Relaxed structures: amorphous SiO2/HfO2 with an oxide layer of 50% Ho and 50% Tc

Each slab has the added oxide between SiO2 below and HfO2 above. Learned potentials melted, quenched and relaxed it. DFT then relaxed only its middle, for up to 12 steps.

A slab (Hf24Ho4O116Si24Tc4), relaxed in r2SCAN:
172
Lattice="10.5 0 0 0 10.5 0 0 0 31" pbc="T T F"
O 6.755 5.609 5.42
O 3.919 6.022 5.41
O 9.316 6.219 5.428
O 10.026 8.776 5.427
O 8.464 3.611 5.595
O 1.366 6.71 5.593
O 8.96 0.891 5.809
Si 8.218 5.173 5.994
Si 10.4 7.28 5.995
O 2.693 2.35 6.107
Si 5.292 5.45 6.094
O 5.055 3.831 6.161
O 0.951 0.298 6.274
Si 9.948 10.167 6.277
Si 2.692 6.386 6.445
Si 8.991 2.382 6.514
O 4.995 1.237 6.802
Si 4.161 2.634 6.779
O 0.071 2.704 6.786
Si 1.38 1.749 6.873
O 3.12 7.67 7.339
O 5.299 9.043 7.413
O 2.547 5.173 7.538
O 5.401 6.365 7.461
O 8.339 5.241 7.613
O 10.437 7.407 7.625
O 9.418 9.768 7.775
Si 5.199 0.071 7.928
O 8.08 2.36 7.867
Si 4.609 7.704 7.996
O 3.86 3.095 8.301
O 1.715 1.569 8.436
O 6.625 0.3 8.635
Si 9.597 8.398 8.625
O 3.906 0.121 8.906
Si 3.162 4.442 8.866
O 8.208 7.57 8.894
Si 7.564 1.524 9.12
Si 8.342 5.941 9.053
O 4.358 8.124 9.587
O 1.877 3.695 9.688
O 9.777 5.451 9.694
O 8.86 1.054 9.926
Si 1.868 2.09 9.922
O 7.194 5.414 10.037
O 6.691 2.475 10.099
O 3.566 5.427 10.087
O 10.172 8.881 10.062
Si 3.605 9.507 10.064
O 2.049 9.548 10.346
O 0.745 1.149 10.732
O 3.231 1.816 10.766
Si 0.557 9.806 11.097
Si 10.113 4.83 11.17
Si 9.532 1.586 11.32
O 10.028 3.192 11.256
Si 2.73 5.576 11.536
O 4.312 10.041 11.521
O 1.105 5.341 11.592
Si 6.76 2.593 11.716
Si 7.303 5.503 11.684
O 2.874 7.219 11.813
Si 4.015 1.145 11.986
O 9.874 0.102 12.137
O 8.904 5.445 12.091
O 6.496 6.779 12.142
O 8.112 1.853 12.245
O 6.63 4.109 12.206
O 5.42 1.849 12.275
O 0.976 8.804 12.425
O 3.457 4.788 12.726
Ho 5.724 8.504 12.938
O 2.931 1.338 13.226
Tc 2.251 7.967 13.448
O 7.433 9.188 13.747
O 4.162 7.246 13.96
O 5.099 0.102 14.134
O 2.782 9.341 14.264
Ho 8.98 10.345 14.278
O 1.426 6.891 14.396
O 0.472 1.312 14.538
Hf 4.419 5.305 14.471
O 7.26 1.702 14.848
Tc 2.076 1.782 14.799
O 6.309 5.178 14.794
O 4.579 2.761 14.922
O 1.98 3.427 15.113
Tc 5.616 1.377 15.174
O 10.233 9.114 15.454
O 9.324 4.4 15.952
O 2.651 0.954 16.169
O 3.579 5.635 16.197
Hf 7.471 4.852 16.351
O 7.951 10.426 16.588
O 5.377 0.634 16.691
O 0.883 6.45 16.892
Hf 0.366 8.352 17.112
O 2.387 8.554 17.133
O 6.393 3.497 17.231
O 6.949 6.553 17.245
Hf 0.144 4.538 17.478
Hf 2.814 6.466 17.785
O 0.607 2.708 17.957
Ho 3.784 9.994 18.034
Tc 8.583 0.28 18.141
O 8.724 8.329 18.067
O 10.309 10.483 18.087
Si 7.17 7.765 18.23
O 5.799 8.691 18.305
O 8.537 1.948 18.378
O 9.15 5.064 18.585
O 1.749 5.149 18.832
O 4.648 1.625 18.877
O 4.235 5.078 18.919
Hf 5.52 3.519 19.019
O 0.547 8.103 19.254
O 3.499 8.134 19.395
O 7.926 10.167 19.649
O 2.353 0.115 19.708
Ho 0.529 1.678 19.78
O 7.245 7.466 19.881
O 7.049 4.005 20.085
Hf 9.232 8.324 20.264
Hf 5.318 8.187 20.387
O 2.2 2.86 20.477
Hf 8.798 4.695 20.514
Hf 3.669 1.429 20.592
Hf 2.976 4.825 20.556
Hf 1.873 8.424 20.732
O 4.631 3.228 20.987
O 9.926 3.163 20.953
O 2.025 6.556 21.044
O 9.667 6.562 21.02
O 10.415 9.809 21.025
O 4.771 10.054 20.99
O 4.769 6.495 21.096
O 3.431 1.323 22.656
O 8.681 1.328 22.653
O 3.435 4.824 22.656
O 8.685 4.829 22.655
O 3.437 8.329 22.659
O 8.688 8.321 22.657
O 0.706 1.323 22.849
O 0.715 8.323 22.85
O 5.956 1.324 22.853
O 0.71 4.824 22.851
O 5.96 4.825 22.85
O 5.962 8.322 22.852
Hf 4.842 3.074 23.14
Hf 10.092 3.074 23.137
Hf 4.846 6.573 23.14
Hf 10.094 6.574 23.14
Hf 4.843 10.072 23.141
Hf 10.095 10.071 23.136
Hf 2.177 1.322 24.238
Hf 7.427 1.324 24.238
Hf 2.178 4.821 24.24
Hf 7.429 4.824 24.239
Hf 2.181 8.322 24.241
Hf 7.431 8.322 24.24
O 3.469 3.073 24.608
O 8.719 3.076 24.606
O 3.472 6.571 24.609
O 8.723 6.573 24.612
O 3.472 10.074 24.614
O 8.721 10.075 24.604
O 1.028 3.071 24.666
O 6.279 3.075 24.667
O 1.031 6.573 24.67
O 6.282 6.573 24.669
O 1.03 10.071 24.665
O 6.281 10.072 24.666

A slab (Hf24Ho4O116Si24Tc4), relaxed in r2SCAN:
172
Lattice="10.5 0 0 0 10.5 0 0 0 31" pbc="T T F"
O 10.116 6.56 5.437
O 10.09 9.16 5.368
O 9.346 1.275 5.452
O 9.196 4.045 5.584
O 2.081 8.043 5.677
Si 0.441 7.893 5.949
O 7.469 5.895 6.118
Si 9.2 10.285 6.144
Si 9.087 5.543 6.229
O 7.614 9.796 6.24
O 4.703 9.292 6.268
O 5.853 1.203 6.434
Si 9.341 2.633 6.373
O 4.55 5.86 6.424
Si 3.198 8.731 6.749
Si 6.062 10.117 6.779
O 5.995 3.833 6.895
Si 6.083 5.442 6.891
O 0.166 2.857 7.275
O 2.293 9.936 7.344
Si 6.465 2.39 7.377
O 8.076 2.392 7.352
O 10.027 10.475 7.549
Si 3.392 6.002 7.626
O 0.282 7.858 7.591
O 1.754 5.787 7.692
O 9.614 5.577 7.805
O 3.493 7.612 7.902
Si 1.002 10.329 8.243
O 6.267 6.156 8.334
Si 0.398 6.431 8.401
O 6.15 9.936 8.396
O 3.85 4.76 8.595
O 1.461 1.271 8.825
Si 0.568 2.601 8.817
O 6.029 2.026 8.895
O 1.464 3.773 9.441
O 1.185 9.349 9.523
Si 6.196 0.561 9.582
O 9.659 2.438 9.632
Si 6.755 6.556 9.826
Si 2.972 4.194 9.87
O 8.216 7.325 9.947
O 0.221 6.577 9.982
O 4.836 0.205 10.402
O 7.629 0.678 10.378
O 5.675 7.586 10.482
O 3.623 2.923 10.643
O 6.743 5.184 10.698
Si 8.757 1.819 10.852
O 2.833 5.405 10.887
Si 9.557 7.303 10.896
Si 1.363 9.001 11.068
O 10.297 8.669 11.464
O 7.875 2.992 11.563
O 2.268 7.778 11.556
O 2.284 10.288 11.731
Si 4.012 10.412 11.759
O 9.88 1.261 11.866
Si 6.841 4.161 11.958
Si 5.409 7.732 12.086
Si 4.004 2.779 12.234
Si 2.828 6.37 12.179
O 9.177 6.463 12.204
O 5.4 3.558 12.401
O 4.693 9.139 12.437
O 4.398 6.586 12.576
O 4.214 1.217 12.662
O 6.829 7.59 12.834
Ho 0.995 1.568 13.096
O 2.689 3.099 13.133
O 7.336 5.006 13.257
Si 7.96 6.512 13.287
O 2.085 5.763 13.423
O 0.127 3.341 14.23
O 10.092 0.882 14.684
O 8.498 6.929 14.723
Ho 2.058 4.334 14.972
O 2.878 8.062 15.115
O 4.638 4.126 15.246
O 0.484 6.809 15.215
O 8.185 2.683 15.412
Tc 9.816 2.351 15.594
O 5 10.483 15.615
O 1.508 2.235 16.07
O 7.266 5.247 16.141
Tc 1.604 7.836 16.171
O 0.908 9.495 16.233
Hf 9.344 6.08 16.292
Tc 5.653 4.748 16.489
O 2.225 5.812 16.65
O 9.979 4.214 16.689
O 4.809 6.082 17.109
O 9.847 1.654 17.278
Tc 5.14 10.383 17.288
O 3.352 0.444 17.532
Hf 1.403 0.714 17.456
O 5.896 8.811 17.46
O 10.151 7.263 17.567
O 6.277 1.069 17.721
O 5.795 3.565 17.714
O 2.349 8.058 17.812
Hf 2.968 6.222 18.501
Ho 9.893 3.373 18.898
O 0.812 9.952 19.034
O 1.247 1.957 19.187
O 7.966 4.451 19.239
O 1.355 4.698 19.214
O 7.812 7.116 19.236
O 4.088 4.685 19.323
Ho 9.64 8.457 19.294
O 4.852 9.962 19.346
O 4.642 7.144 19.355
O 7.866 9.695 19.364
O 4.582 2.195 19.635
Hf 6.226 8.36 19.678
O 8.402 1.974 19.814
Hf 6.547 2.97 19.756
Hf 2.825 3.118 19.894
O 2.556 6.693 20.521
Hf 8.033 5.796 20.76
O 9.885 6.887 20.808
Hf 1.285 0.208 20.866
Hf 7.974 0.358 20.936
Hf 4.551 0.547 20.958
Hf 0.929 5.638 21.02
Hf 4.569 5.852 20.961
O 2.737 1.615 21.246
O 6.342 1.586 21.227
O 6.224 4.344 21.236
O 6.307 6.889 21.24
O 9.84 4.286 21.262
O 9.846 9.91 21.318
O 2.802 9.6 21.384
O 6.281 9.568 21.428
O 2.763 4.327 21.491
O 1.04 0.255 23.054
O 4.552 0.25 23.059
O 8.052 0.255 23.056
O 1.035 5.503 23.051
O 4.551 5.5 23.053
O 8.039 5.505 23.054
O 1.04 2.979 23.245
O 4.543 2.974 23.243
O 8.041 2.978 23.247
O 1.046 8.23 23.241
O 4.548 8.227 23.246
O 8.047 8.228 23.251
Hf 2.792 4.093 23.532
Hf 6.292 4.097 23.537
Hf 9.79 4.098 23.535
Hf 2.797 9.346 23.538
Hf 6.299 9.345 23.54
Hf 9.796 9.35 23.538
Hf 1.041 1.513 24.636
Hf 4.544 1.512 24.638
Hf 8.044 1.512 24.638
Hf 1.043 6.763 24.631
Hf 4.546 6.759 24.635
Hf 8.045 6.76 24.639
O 2.794 0.221 25.005
O 6.3 0.222 25.009
O 9.797 0.221 25.012
O 2.793 5.47 24.997
O 6.294 5.47 25.011
O 9.79 5.471 25.007
O 2.793 2.662 25.063
O 6.29 2.663 25.066
O 9.791 2.664 25.065
O 2.794 7.91 25.063
O 6.294 7.912 25.068
O 9.799 7.913 25.065

A slab (Hf24Ho4O116Si24Tc4), relaxed in r2SCAN:
172
Lattice="10.5 0 0 0 10.5 0 0 0 31" pbc="T T F"
O 8.869 8.301 5.351
O 10.175 5.834 5.473
O 0.759 0.532 5.609
O 6.502 7.397 5.598
O 6.655 10.052 5.601
O 6.299 2.237 5.738
O 0.396 3.266 5.654
O 8.28 4 5.753
O 0.887 8.255 5.913
Si 10.03 7.358 6.039
Si 7.415 8.677 5.996
Si 9.808 4.388 6.147
O 5.803 4.938 6.151
Si 6.811 3.659 6.344
Si 0.844 1.93 6.459
Si 6.358 0.833 6.583
Si 0.954 9.727 6.595
Si 6.037 6.415 6.794
O 2.39 1.992 7.022
O 4.859 0.7 7.299
O 2.43 9.941 7.263
O 4.779 7.23 7.436
O 7.738 0.859 7.481
O 9.678 7.114 7.602
O 7.6 8.695 7.638
O 10.159 9.803 7.617
Si 3.263 0.778 7.733
O 10.222 1.77 7.659
O 9.866 4.404 7.762
O 6.827 3.411 7.941
O 7.197 6.24 7.952
Si 9.21 0.554 8.128
Si 8.287 7.394 8.371
O 2.878 5.903 8.503
O 4.265 3.652 8.76
Si 3.914 7.117 8.779
O 1.651 3.691 8.988
Si 5.824 3.374 9.183
Si 0.122 4.188 9.15
O 3.049 0.961 9.34
Si 2.997 4.495 9.286
O 3.088 8.383 9.357
O 8.969 0.312 9.734
O 5.901 1.91 9.842
O 0.185 5.644 9.824
O 8.71 7.466 9.911
O 4.883 6.676 10.014
O 9.962 3.155 10.197
O 6.372 4.421 10.283
Si 10.114 6.934 10.552
O 0.797 8.008 10.661
Si 2.356 8.409 10.822
Si 2.773 0.918 10.946
O 3.216 4.84 10.873
Si 8.639 0.196 11.364
Si 5.794 1.519 11.411
O 1.571 1.963 11.43
Si 4.14 6.107 11.359
O 2.319 9.915 11.377
O 7.024 0.489 11.65
Si 0.032 2.587 11.621
O 4.239 1.086 11.655
O 3.156 7.346 11.803
Si 6.37 4.387 11.902
O 9.518 1.412 12.058
O 9.746 6.459 12.055
O 9.043 9.334 12.114
O 5.985 2.866 12.336
O 7.837 4.676 12.447
O 5.281 5.531 12.362
O 10.345 3.867 12.678
Si 9.295 5.121 12.975
O 3.424 2.83 13.75
Ho 9.595 8.036 13.741
O 1.161 7.15 14.111
O 9.158 5.948 14.331
O 2.592 0.298 14.451
O 5.32 0.888 14.496
O 3.458 5.674 14.649
Tc 4.365 2.193 14.973
O 8.175 9.658 14.984
O 0.313 9.437 15.13
Tc 1.978 6.162 15.301
Tc 1.461 0.099 15.689
O 5.385 3.417 15.664
O 0.998 4.767 15.694
O 0.626 1.591 16.01
O 7.997 1.838 16.25
Tc 8.039 0.091 16.415
O 3.427 1.929 16.479
O 2.243 7.105 16.688
O 2.226 10.048 17.115
O 6.667 10.104 17.292
O 9.385 10.264 17.419
Ho 0.906 3.371 17.501
O 2.858 4.378 17.714
O 6.211 4.643 17.725
Hf 4.514 3.323 17.826
Hf 7.648 3.243 17.944
O 9.375 4.236 17.908
O 6.032 1.953 18.282
O 3.629 2.062 19.203
O 0.72 1.608 19.252
O 8.325 1.73 19.293
Ho 2.556 0.13 19.412
O 7.971 6.769 19.394
O 4.509 6.962 19.386
O 0.74 9.409 19.391
O 4.576 9.78 19.391
O 0.876 4.21 19.479
Hf 6.152 5.798 19.503
O 0.723 6.704 19.511
O 7.918 9.621 19.525
Hf 6.245 0.241 19.576
Ho 2.672 5.529 19.667
Hf 9.717 0.089 19.764
O 4.754 4.278 19.825
Hf 9.666 5.425 19.782
O 7.517 4.186 19.89
Hf 4.117 2.747 21.028
Hf 0.931 2.802 20.971
Hf 0.913 8.072 20.988
Hf 7.916 8.099 21.022
Hf 4.397 8.224 20.987
Hf 8.095 2.693 21.079
O 2.65 9.207 21.074
O 6.136 1.662 21.206
O 9.681 3.936 21.238
O 2.591 3.968 21.291
O 9.643 9.198 21.307
O 6.183 9.252 21.257
O 2.566 1.397 21.44
O 6.198 6.599 21.426
O 9.685 1.366 21.458
O 9.563 6.638 21.484
O 2.664 6.764 21.485
O 0.879 2.56 23.118
O 4.383 2.555 23.117
O 7.887 2.559 23.122
O 0.883 7.811 23.13
O 4.385 7.806 23.127
O 7.89 7.808 23.126
O 0.887 0.03 23.318
O 4.388 0.028 23.312
O 7.891 0.031 23.316
O 0.886 5.283 23.326
O 4.382 5.279 23.316
O 7.887 5.282 23.321
Hf 2.637 1.145 23.598
Hf 6.139 1.146 23.601
Hf 9.638 1.15 23.604
Hf 2.635 6.397 23.613
Hf 6.135 6.396 23.607
Hf 9.637 6.4 23.614
Hf 0.884 3.808 24.708
Hf 4.383 3.808 24.703
Hf 7.885 3.81 24.708
Hf 0.887 9.064 24.713
Hf 4.388 9.062 24.708
Hf 7.889 9.062 24.709
O 2.633 2.515 25.069
O 6.134 2.515 25.074
O 9.635 2.517 25.079
O 2.636 4.956 25.141
O 6.131 4.957 25.131
O 9.634 4.959 25.14
O 2.637 7.769 25.084
O 6.14 7.766 25.079
O 9.636 7.77 25.088
O 2.64 10.211 25.131
O 6.138 10.209 25.129
O 9.638 10.213 25.136

A slab (Hf24Ho4O116Si24Tc4), relaxed in r2SCAN:
172
Lattice="10.5 0 0 0 10.5 0 0 0 31" pbc="T T F"
O 4.819 0.511 5.405
O 2.461 5.691 5.568
O 5.513 8.206 5.557
O 10.147 10.12 5.645
O 2.208 0.648 5.733
O 5.112 5.533 5.745
O 7.657 6.452 5.71
O 1.726 8.403 5.672
O 7.354 10.024 5.673
O 3.628 3.132 5.759
O 10.402 6.494 5.939
Si 5.764 9.775 6
Si 3.611 1.467 6.081
Si 6.106 6.777 6.149
Si 3.704 4.766 6.171
Si 1.471 6.856 6.206
Si 1.202 9.896 6.151
Si 8.765 9.824 6.489
Si 8.962 6.721 6.681
O 8.879 8.307 7.085
O 5.441 9.821 7.607
O 8.666 0.412 7.679
O 3.866 1.414 7.682
O 8.414 3.063 7.827
O 3.632 4.993 7.792
O 1.766 6.825 7.815
O 6.324 6.992 7.754
O 1.096 9.805 7.756
O 8.94 5.704 7.96
Si 5.03 0.634 8.499
O 6.371 1.542 8.549
Si 7.987 1.631 8.476
Si 3.048 6.274 8.637
Si 8.961 4.293 8.757
O 4.09 7.516 8.835
O 0.04 3.918 9.117
Si 2.097 10.489 9.135
O 1.436 1.488 9.206
Si 5.614 7.163 9.183
O 3.815 0.053 9.491
O 8.557 1.318 9.906
Si 0.861 2.784 10.02
O 5.503 5.763 10.028
O 2.447 6.011 10.067
O 8.224 4.401 10.216
O 6.208 8.281 10.195
O 1.846 9.62 10.51
O 2.085 3.535 10.749
O 0.01 2.208 11.283
Si 2.295 5.03 11.305
Si 9.086 1.464 11.393
Si 5.257 5.479 11.623
Si 7.872 4.07 11.804
Si 5.788 8.366 11.783
O 4.287 9.039 11.889
Si 2.644 9.267 11.907
O 6.281 4.324 12.038
O 3.755 5.025 12.014
O 9.201 0.023 12.072
O 8.03 2.471 12.058
O 0.984 5.592 12.096
O 9.674 7.893 12.279
O 5.612 6.869 12.391
O 1.848 7.961 12.481
O 7.101 9.011 12.513
Si 0.524 7.037 12.745
Si 8.732 9.15 12.814
O 8.699 4.806 12.955
O 2.393 10.432 13.043
O 5.626 1.523 13.232
O 0.257 6.659 14.302
O 8.126 1.587 14.399
O 8.998 9.4 14.389
O 3.211 5.874 14.464
Tc 6.409 1.416 14.688
Si 2.326 10.24 14.656
Ho 9.437 4.859 14.92
O 3.068 8.736 14.876
O 0.809 10.157 15.24
O 6.159 10.31 15.269
O 3.227 0.734 15.516
O 10.359 2.65 15.581
Tc 3.216 7.09 15.611
O 5.766 2.701 15.721
Hf 9.505 0.628 15.779
O 8.479 6.594 15.821
Ho 10.143 8.032 15.948
O 4.62 6.934 16.514
O 1.835 6.93 16.596
O 2.475 2.806 16.82
O 0.536 4.748 16.758
O 7.696 1.309 16.919
O 8.311 4.203 16.939
O 8.882 9.589 16.888
Tc 0.83 3.11 17.147
Hf 6.89 9.85 17.387
Hf 3.697 0.861 17.492
O 0.038 1.308 17.549
O 4.849 9.837 17.518
Hf 6.835 3.019 17.625
Hf 7.772 6.151 17.623
O 0.815 8.926 17.756
O 6.064 4.92 18.013
O 6.804 7.919 17.959
O 9.706 7.045 18.101
O 5.176 1.889 18.387
O 0.891 3.126 18.931
O 2.51 0.639 19.029
Tc 0.386 7.989 19.174
O 7.048 10.162 19.336
O 1.776 7.011 19.376
Hf 0.472 1.066 19.598
O 6.983 3.058 19.714
O 7.53 6.247 19.73
Hf 5.803 4.957 20.047
Hf 6.26 8.258 20.053
O 0.558 9.593 20.098
Hf 5.798 1.029 20.316
O 4.897 6.768 20.274
O 9.358 1.694 20.4
O 4.013 4.246 20.463
O 9.876 7.487 20.597
O 4.904 9.637 20.591
Ho 2.862 10.051 21.215
O 4.168 1.515 21.32
O 9.454 4.58 21.313
Ho 2.929 6.375 21.276
Hf 8.288 2.981 21.387
O 1.498 1.41 21.469
Hf 2.812 2.984 21.452
Hf 8.534 6.285 21.497
O 6.877 4.748 21.813
O 7.135 7.965 21.76
O 6.928 1.423 21.852
O 1.788 4.65 21.892
O 2.041 8.194 21.878
O 2.97 2.961 23.492
O 8.223 2.961 23.51
O 2.966 6.459 23.492
O 8.218 6.464 23.51
O 2.972 9.974 23.494
O 8.227 9.97 23.511
O 0.441 2.961 23.697
O 5.697 2.963 23.703
O 0.438 6.46 23.693
O 5.692 6.465 23.696
O 0.444 9.963 23.698
O 5.698 9.966 23.702
Hf 1.558 1.213 23.979
Hf 6.812 1.214 23.996
Hf 1.554 4.711 23.976
Hf 6.808 4.713 23.992
Hf 1.553 8.211 23.975
Hf 6.807 8.214 23.993
Hf 4.217 2.962 25.083
Hf 9.475 2.958 25.093
Hf 4.216 6.462 25.081
Hf 9.472 6.459 25.092
Hf 4.22 9.966 25.081
Hf 9.477 9.961 25.093
O 2.923 4.714 25.45
O 2.924 8.215 25.444
O 0.124 1.21 25.514
O 2.927 1.218 25.454
O 5.367 1.213 25.515
O 8.181 1.213 25.472
O 0.12 4.71 25.511
O 5.363 4.715 25.511
O 8.177 4.712 25.466
O 0.12 8.207 25.509
O 5.362 8.213 25.512
O 8.178 8.213 25.467

A slab (Hf24Ho4O116Si24Tc4), relaxed in r2SCAN:
172
Lattice="10.5 0 0 0 10.5 0 0 0 31" pbc="T T F"
O 3.032 5.545 5.441
O 3.666 2.724 5.517
O 1.016 7.548 5.475
O 8.821 7.913 5.742
O 10.329 9.98 5.666
O 4.324 0.111 5.902
O 6.169 8.656 5.866
O 1.853 0.997 6.048
O 6.963 6.157 6.105
Si 2.386 6.914 6.122
O 3.54 8.05 6.103
Si 10.304 8.427 6.144
O 9.912 2.078 6.162
Si 3.625 4.202 6.207
Si 3.38 1.358 6.369
Si 7.364 7.682 6.409
Si 4.714 9.126 6.447
Si 0.332 0.782 6.484
O 7.902 3.769 6.594
O 5.187 4.408 6.574
O 10.488 4.592 6.886
Si 9.413 3.357 7.029
Si 6.7 4.818 6.951
O 2.556 3.998 7.43
O 1.871 6.428 7.606
Si 1.29 4.928 7.842
O 10.494 8.426 7.774
O 3.558 1.579 7.976
O 7.48 7.823 8.008
O 4.841 9.188 8.048
O 0.295 0.471 8.088
O 9.469 2.91 8.59
O 6.757 5.049 8.563
Si 10.331 9.633 8.863
O 4.723 3.605 9.19
O 8.779 9.786 9.272
Si 4.195 2.039 9.384
O 0.821 4.678 9.361
Si 7.803 8.497 9.417
Si 5.112 9.77 9.54
O 5.341 0.888 9.604
Si 10.308 3.499 9.835
Si 5.954 4.501 9.871
O 6.447 9.034 10.098
O 0.765 9.22 10.09
O 0.653 2.3 10.448
O 8.619 7.436 10.356
O 3.885 9.37 10.513
O 3.153 1.825 10.637
O 6.759 3.474 10.842
O 5.649 5.823 10.771
O 9.289 4.042 10.939
Si 1.763 1.793 11.475
Si 8.106 3.207 11.7
Si 0.801 9.322 11.687
O 1.028 0.403 12.04
O 8.406 1.693 12.025
Si 8.71 7.54 11.972
Si 3.687 8.915 12.067
Si 5.766 6.566 12.248
O 2.087 8.534 12.236
O 9.744 8.897 12.23
O 7.155 7.491 12.42
O 4.526 7.586 12.35
O 1.936 2.677 12.807
O 9.45 6.376 12.784
O 8.128 4.064 13.133
O 4.144 10.105 13.058
O 5.702 5.51 13.421
Ho 9.224 0.476 13.556
O 0.31 4.508 13.744
Si 9.315 5.065 13.717
O 7.048 9.901 14.025
Si 1.019 3.088 14.101
O 6.064 2.16 14.255
O 10.347 2.052 14.42
O 0.586 9.677 14.403
Hf 5.223 0.479 14.493
Ho 6.443 4.171 14.809
O 8.921 8.169 14.957
O 8.688 5.208 15.221
O 3.575 1.371 15.434
O 2.001 3.337 15.354
O 6.397 7.613 15.489
Tc 7.5 8.882 15.484
O 8.784 0.268 15.704
O 4.371 4.2 15.914
O 2.831 9.29 15.905
Tc 1.211 9.72 15.993
O 5.743 10.155 16.271
Tc 3.499 2.831 16.45
O 0.993 0.823 16.631
O 0.332 8.66 17.044
O 6.851 4.282 17.051
Hf 9.415 1.267 17.261
Hf 8.639 5.013 17.26
O 7.788 9.063 17.301
O 4.788 2.191 17.522
O 7.491 1.432 17.833
O 2.408 3.098 17.825
O 9.631 3.266 17.77
O 9.071 6.816 17.837
O 2.879 7.707 17.908
Hf 6.346 10.369 18.179
O 9.971 0.1 18.819
Hf 9.352 8.467 18.872
O 2.117 10.201 18.87
Ho 6.315 3.212 18.997
Tc 2.814 8.609 19.294
O 8.055 4.743 19.364
O 4.485 9.386 19.404
O 4.36 4.455 19.462
O 0.85 4.788 19.527
O 7.663 9.509 19.57
O 5.934 1.123 19.84
Hf 2.522 3.545 19.848
Hf 9.748 3.516 19.931
O 0.883 8.388 19.86
O 0.774 2.18 20.273
O 8.283 2.231 20.415
O 3.032 7.265 20.541
O 9.204 7.256 20.529
Hf 0.811 0.197 20.567
O 3.434 1.986 20.621
O 6.091 6.925 20.562
Hf 4.391 0.366 21.038
Hf 7.784 0.409 21.016
Hf 4.573 5.739 21
Hf 7.749 5.956 21.013
Ho 0.799 6.361 20.996
O 2.581 9.899 21.406
O 6.162 4.529 21.514
O 9.575 4.732 21.535
O 2.655 4.762 21.501
O 9.625 10.084 21.469
O 6.111 9.956 21.66
O 0.864 0.613 23.162
O 4.372 0.615 23.156
O 7.875 0.61 23.165
O 0.861 5.861 23.162
O 4.37 5.86 23.158
O 7.866 5.86 23.162
O 4.373 8.59 23.341
O 0.865 3.336 23.35
O 4.368 3.339 23.351
O 7.865 3.332 23.351
O 0.869 8.588 23.353
O 7.875 8.585 23.353
Hf 2.616 4.457 23.643
Hf 6.119 4.457 23.645
Hf 9.614 4.455 23.643
Hf 2.622 9.708 23.64
Hf 6.126 9.708 23.64
Hf 9.622 9.708 23.651
Hf 0.867 1.872 24.742
Hf 4.369 1.873 24.74
Hf 7.867 1.871 24.746
Hf 0.866 7.122 24.742
Hf 4.369 7.125 24.735
Hf 7.868 7.12 24.743
O 2.623 0.584 25.107
O 6.12 0.584 25.109
O 9.622 0.583 25.122
O 2.617 5.836 25.108
O 6.119 5.834 25.114
O 9.616 5.831 25.114
O 2.616 3.025 25.17
O 6.117 3.026 25.175
O 9.616 3.023 25.171
O 2.622 8.275 25.164
O 6.117 8.276 25.165
O 9.619 8.273 25.178
